Relaxed crystal structures

GdFeC2 (Amm2), relaxed in r2SCAN+rVV10:
{"group": "Amm2", "cell": {"a": 3.745, "b": 4.525, "c": 5.927}, "sites": [["Gd", "2a", 0, 0, 0], ["Fe", "2b", 0.5, 0, 0.5911], ["C", "4e", 0.5, 0.1568, 0.2852]]}

GdCoC2 (Amm2), relaxed in r2SCAN+rVV10:
{"group": "Amm2", "cell": {"a": 3.624, "b": 4.474, "c": 5.982}, "sites": [["Gd", "2a", 0, 0, 0], ["Co", "2b", 0.5, 0, 0.6146], ["C", "4e", 0.5, 0.1537, 0.3074]]}

ThCBr (C2/m), relaxed in r2SCAN+rVV10:
{"group": "C2/m", "cell": {"a": 7.417, "b": 3.8, "c": 10.189, "beta": 101.87}, "sites": [["Th", "4i", 0.094, 0, 0.3568], ["C", "4i", 0.4115, 0, 0.4583], ["Br", "4i", 0.2983, 0, 0.8465]]}

Th2C2Br (C2/m), relaxed in r2SCAN+rVV10:
{"group": "C2/m", "cell": {"a": 7.674, "b": 3.697, "c": 8.628, "beta": 122.69}, "sites": [["Th", "4i", 0.0286, 0, 0.3185], ["C", "4i", 0.3865, 0, 0.4388], ["Br", "2b", 0, 0.5, 0]]}

GdOsC2 (Amm2), relaxed in r2SCAN+rVV10:
{"group": "Amm2", "cell": {"a": 3.85, "b": 4.735, "c": 6.124}, "sites": [["Gd", "2a", 0, 0, 0], ["Os", "2b", 0.5, 0, 0.6126], ["C", "4e", 0.5, 0.1492, 0.2917]]}

Th2C2Br (C2/m), relaxed in PBE:
{"group": "C2/m", "cell": {"a": 7.699, "b": 3.709, "c": 8.675, "beta": 121.72}, "sites": [["Th", "4i", 0.0334, 0, 0.3214], ["C", "4i", 0.3882, 0, 0.4395], ["Br", "2b", 0, 0.5, 0]]}

Gd2FeC2Br (Amm2), relaxed in PBE:
{"group": "Amm2", "cell": {"a": 8.042, "b": 4.502, "c": 6.089}, "sites": [["Gd", "4c", 0.2957, 0, 0], ["Fe", "2b", 0.5, 0, 0.5951], ["C", "4e", 0.5, 0.1622, 0.2986], ["Br", "2a", 0, 0, 0.6699]]}

Gd2MnC2Br (Amm2), relaxed in PBE:
{"group": "Amm2", "cell": {"a": 7.912, "b": 4.508, "c": 6.224}, "sites": [["Gd", "4c", 0.2935, 0, 0], ["Mn", "2b", 0.5, 0, 0.5866], ["C", "4e", 0.5, 0.1639, 0.2931], ["Br", "2a", 0, 0, 0.3237]]}

Gd2FeC2Br (Amm2), relaxed in r2SCAN+rVV10:
{"group": "Amm2", "cell": {"a": 7.731, "b": 4.408, "c": 6.2}, "sites": [["Gd", "4c", 0.2876, 0, 0], ["Fe", "2b", 0.5, 0, 0.5856], ["C", "4e", 0.5, 0.1641, 0.2915], ["Br", "2a", 0, 0, 0.3354]]}

Th2C2Br (C2/m), no spin, relaxed in r2SCAN+rVV10:
{"group": "C2/m", "cell": {"a": 7.673, "b": 3.697, "c": 7.861, "beta": 112.54}, "sites": [["Th", "4i", 0.2102, 0, 0.6816], ["C", "4i", 0.4477, 0, 0.5612], ["Br", "2a", 0, 0, 0]]}

GdThC2Br (Cm), relaxed in r2SCAN+rVV10:
{"group": "Cm", "cell": {"a": 7.501, "b": 3.647, "c": 8.484, "beta": 120.7}, "sites": [["Gd", "2a", 0.02, 0, 0.305], ["Th", "2a", 0.9535, 0, 0.6732], ["C", "2a", 0.3753, 0, 0.4217], ["C", "2a", 0.593, 0, 0.54], ["Br", "2a", 0.4652, 0, -0.0122]]}

GdCrC2 (Amm2), relaxed in r2SCAN:
{"group": "Amm2", "cell": {"a": 3.625, "b": 4.734, "c": 6.149}, "sites": [["Gd", "2a", 0, 0, 0], ["Cr", "2b", 0.5, 0, 0.5907], ["C", "4e", 0.5, 0.153, 0.2817]]}

Gd2MnC2Br (Amm2), relaxed in r2SCAN+rVV10:
{"group": "Amm2", "cell": {"a": 7.865, "b": 4.495, "c": 6.181}, "sites": [["Gd", "4c", 0.285, 0, 0], ["Mn", "2b", 0.5, 0, 0.588], ["C", "4e", 0.5, 0.1637, 0.2905], ["Br", "2a", 0, 0, 0.3298]]}

Gd2RuC2Br (Amm2), relaxed in r2SCAN+rVV10:
{"group": "Amm2", "cell": {"a": 7.605, "b": 4.572, "c": 6.6}, "sites": [["Gd", "4c", 0.2856, 0, 0], ["Ru", "2b", 0.5, 0, 0.6085], ["C", "4e", 0.5, 0.1526, 0.307], ["Br", "2a", 0, 0, 0.3239]]}
